Relaxed structures: Fm-3m ThGe(100) on Pm-3m CuAu3(100)

4 cells of ThGe(100) on 5 of CuAu3(100), with [01-1] along [012]; the film is strained by +4.1% and +4.1% in the plane and −0.8% along its normal. The learned potential PET-MAD placed the film on the substrate, for up to three pairs of terminations. DFT then relaxed up to 6 Å on each side of the interface, with the rest of the substrate held and the rest of the film rigid, and the same atoms of each slab alone.

The interface (45 Au, 15 Cu, 16 Ge and 16 Th atoms), relaxed in r2SCAN+rVV10:
92
Lattice="3.9988 7.9975 0 -7.9975 3.9988 0 0 0 34.56" pbc="T T F"
Au 0.001 1.996 6.622
Au -5.997 3.995 6.621
Au -1.999 3.995 6.621
Au -3.998 5.995 6.622
Au 0.001 5.995 6.622
Au -5.997 7.994 6.621
Au -1.999 7.994 6.621
Au 2 7.994 6.621
Au -3.998 9.994 6.622
Au 0.001 9.994 6.622
Cu 0 0.001 8.561
Au -2 1.998 8.602
Cu -3.999 4 8.561
Cu 0 4 8.561
Au -5.998 5.996 8.602
Au -2 5.996 8.602
Au 1.999 5.996 8.602
Cu -3.999 7.999 8.561
Cu 0 7.999 8.561
Au -2 9.995 8.602
Au -3.998 1.999 10.591
Au 0.001 1.999 10.591
Au -5.998 3.998 10.591
Au -1.999 3.998 10.591
Au 2 3.998 10.591
Au -3.998 5.998 10.591
Au 0.001 5.998 10.591
Au -1.999 7.996 10.591
Au 2 7.997 10.591
Au -3.998 9.997 10.591
Au -1.946 1.992 12.612
Cu -7.978 3.989 12.61
Cu -3.999 3.998 12.626
Cu -0.023 4.006 12.61
Au -6.052 6.002 12.612
Au 1.997 5.997 12.594
Au -1.993 6.051 12.613
Cu -4.008 7.976 12.61
Cu 0.008 8.017 12.61
Au -2.005 9.941 12.612
Au 1.892 3.948 14.579
Au -6.084 4.002 14.569
Au -1.916 3.991 14.568
Au -3.996 6.083 14.569
Au -0.051 6.099 14.584
Au 2.098 8.044 14.581
Au -3.952 9.892 14.576
Au -0.007 9.911 14.568
Au -0.004 1.995 14.991
Au -2.003 7.997 14.993
Cu -4 4 16.113
Au 2.001 5.994 16.392
Cu -0.046 4.218 16.711
Cu -4.232 7.94 16.709
Cu 0.22 8.035 16.713
Cu -3.952 11.764 16.709
Au -2.141 2.244 16.869
Au -5.873 5.742 16.871
Au -2.249 5.861 16.869
Au -1.748 10.128 16.871
Ge -0.958 4.959 18.94
Ge -4.972 7.037 18.941
Ge 0.96 8.945 18.94
Ge -3.049 11.024 18.941
Th -0.009 1.992 19.036
Th -4.003 3.994 18.988
Th -2.008 7.993 19.035
Th 1.997 5.994 19.137
Ge -0.008 1.991 21.992
Ge -4.006 3.991 21.964
Th -1.024 4.989 21.968
Ge 1.991 5.99 22.031
Th -5.006 6.973 21.969
Ge -2.007 7.989 21.991
Th 0.989 9.007 21.969
Th -2.99 10.993 21.969
Th -0.007 1.991 24.976
Th -4.005 3.99 24.976
Ge -1.012 4.993 24.974
Th 1.993 5.989 24.976
Ge -5.01 6.993 24.974
Th -2.006 7.989 24.976
Ge 0.988 8.992 24.974
Ge -3.011 10.991 24.974
Th -1.008 4.99 27.873
Th -5.007 6.989 27.873
Th 0.991 8.988 27.873
Th -3.007 10.988 27.873
Ge -0.008 1.992 28.036
Ge -4.007 3.992 28.036
Ge 1.991 5.991 28.036
Ge -2.007 7.991 28.036

The strained slab of Fm-3m ThGe(100) alone (16 Ge and 16 Th atoms), relaxed in r2SCAN+rVV10:
32
Lattice="3.9988 7.9975 0 -7.9975 3.9988 0 0 0 22.4" pbc="T T F"
Ge -1.019 4.982 6.669
Ge -5.018 6.981 6.668
Ge 0.98 8.981 6.669
Ge -3.018 10.98 6.668
Th -0.018 1.982 6.793
Th -4.017 3.981 6.793
Th 1.981 5.98 6.794
Th -2.017 7.979 6.793
Ge -0.019 1.983 9.712
Ge -4.018 3.983 9.712
Th -1.017 4.98 9.688
Ge 1.98 5.982 9.712
Th -5.017 6.981 9.688
Ge -2.019 7.981 9.712
Th 0.982 8.979 9.688
Th -3.018 10.979 9.688
Th -0.016 1.979 12.699
Th -4.014 3.979 12.699
Ge -1.021 4.982 12.698
Th 1.984 5.978 12.699
Ge -5.019 6.981 12.698
Th -2.015 7.978 12.699
Ge 0.979 8.981 12.698
Ge -3.02 10.98 12.698
Th -1.017 4.978 15.597
Th -5.016 6.978 15.597
Th 0.982 8.977 15.597
Th -3.016 10.976 15.597
Ge -0.017 1.981 15.759
Ge -4.016 3.981 15.759
Ge 1.982 5.98 15.759
Ge -2.016 7.979 15.759

The interface (45 Au, 15 Cu, 16 Ge and 16 Th atoms), relaxed in r2SCAN+rVV10:
92
Lattice="3.9988 7.9975 0 -7.9975 3.9988 0 0 0 34.56" pbc="T T F"
Au -1.997 1.996 6.521
Au -5.996 5.995 6.521
Au -1.997 5.995 6.521
Au 2.002 5.995 6.521
Au -1.997 9.993 6.521
Cu 0.001 0.002 6.75
Cu -3.998 4 6.75
Cu 0.001 4 6.75
Cu -3.998 7.999 6.75
Cu 0.001 7.999 6.75
Au -4 2 8.579
Au -0.002 2 8.579
Au -5.999 4 8.58
Au -2 4 8.58
Au 1.999 4 8.58
Au -4 5.999 8.579
Au -0.002 5.999 8.579
Au -2 7.998 8.58
Au 1.999 7.998 8.58
Au -4 9.997 8.579
Cu -0.005 0.002 10.58
Au -1.999 2 10.598
Cu -4.003 4.001 10.58
Cu -0.005 4.001 10.58
Au -5.998 5.999 10.598
Au -1.999 5.999 10.598
Au 2 5.999 10.598
Cu -4.003 7.999 10.58
Cu -0.005 7.999 10.58
Au -1.999 9.997 10.598
Au -3.961 2.011 12.559
Au -0.005 1.985 12.62
Au -5.984 3.996 12.62
Au 1.982 4.004 12.621
Au -3.995 6.015 12.62
Au -0.04 5.989 12.559
Au -2.011 8.037 12.559
Au 2.008 7.959 12.559
Au -2.001 4 12.729
Au -4 9.998 12.729
Au -2.051 1.73 14.646
Cu 0.1 3.886 14.578
Cu -7.884 4.101 14.578
Cu -4.102 4.114 14.578
Au 1.728 6.051 14.646
Au -1.949 6.268 14.646
Cu -4.113 7.897 14.578
Au -1.732 9.947 14.646
Au -6 6 14.755
Cu -0.002 7.999 14.959
Au -2.001 3.999 16.118
Au -4 9.998 16.118
Au -0.043 2.071 16.802
Au -6.07 3.958 16.801
Au -3.959 5.929 16.801
Au -5.929 8.04 16.802
Au -3.895 2.071 16.877
Au -0.107 5.928 16.877
Au 2.069 7.893 16.878
Au -2.072 8.104 16.877
Ge -0.995 1.001 19.077
Ge -5.001 3.006 19.077
Th -2.001 4 19.07
Ge 0.999 4.993 19.077
Ge -3.007 6.998 19.077
Th -4 9.998 19.069
Th -6 5.999 19.176
Th -0.002 7.998 19.21
Th -0.998 1.004 22.073
Th -5.003 3.004 22.073
Ge -2.001 3.999 22.061
Th 1.002 4.996 22.073
Ge -6 5.999 22.115
Th -3.004 6.996 22.073
Ge -0.002 7.998 22.125
Ge -4 9.998 22.061
Ge -1.004 1.002 25.073
Ge -5.003 3.002 25.073
Th -1.999 3.998 25.075
Ge 0.995 5.001 25.073
Th -5.998 5.997 25.075
Ge -3.004 7.001 25.073
Th 0.001 7.997 25.075
Th -3.998 9.996 25.075
Th -1.001 0.999 27.972
Th -4.999 2.998 27.972
Th 0.999 4.997 27.972
Th -3 6.997 27.972
Ge -2 4 28.134
Ge -5.999 5.999 28.134
Ge -0.001 7.999 28.134
Ge -4 9.998 28.134
